Computed properties of AgInCl2 (P-3m1)

This crystal was modelled from AgTlBr2 (P-3m1; itself a randomly generated crystal) by replacing Br by Cl, then replacing Tl by In.

PBEsol: plane-wave DFT (Quantum ESPRESSO), gave the structure
HSE06@PBE: hybrid DFT (GPAW), at the PBEsol geometry
PET-OMat-S: machine-learned potential, relaxed for itself
r2SCAN: meta-GGA DFT (GPAW), at the PBEsol geometry

Computing times, on virtual CPUs of a shared server
Method | k-points | One run
PBEsol (Quantum ESPRESSO) | 8×8×4 | not given
r2SCAN (GPAW) | 8×8×4 | 2.1 min on 2 CPUs
HSE06@PBE (GPAW) | 5×5×2 | 54 s on 2 CPUs
PET-OMat-S | n/a | under 1 s on 1 CPU
One run is the wall time to compute the 4-atom cell from scratch, at fixed geometry with those k-points, plus any analysis of its bands, orbitals and charges, which differs between methods.

A machine-learned potential finds that this structure, once disturbed, distorts and gains at least 26 meV per atom. The HSE06@PBE k-mesh misses a band edge, which was reached by a step of 0.35 eV along the PBEsol bands. In PBEsol, the valence edge lies off the points of symmetry and was only roughly located, which at times puts the hole mass 10% or more off.

The crystal is trigonal (P-3m1). Its primitive cell in JSON:
{"lattice_angstrom": [[3.9969, 0.0, 0.0], [-1.9984, 3.4614, 0.0], [0.0, 0.0, 7.11]], "species": ["Cl", "Cl", "Ag", "In"], "fractional": [[0.6667, 0.3333, 0.2965], [0.3333, 0.6667, 0.7035], [0.0, 0.0, 0.5], [0.0, 0.0, 0.0]]}

Property | Method and value
Band gap (eV) | PBEsol gives 1.52, HSE06@PBE gives 2.61, r2SCAN gives 1.88
Formation energy (eV/atom) | PBEsol gives −0.581, PET-OMat-S gives −0.744
Volume per atom (Å³) | PBEsol gives 24.59, PET-OMat-S gives 26.87
Harmonic-mean hole mass (m_e) | PBEsol gives 0.81
Highest TO phonon at Γ (cm⁻¹) | PBEsol gives 187, PET-OMat-S gives 168

In PBEsol the gap is indirect; the valence edge is mainly Cl p and Ag d; the conduction edge is mainly In p and Ag s.

At 0 K, PBEsol finds no imaginary vibration at the zone centre, though PET-OMat-S finds almost no stiffness against one strain.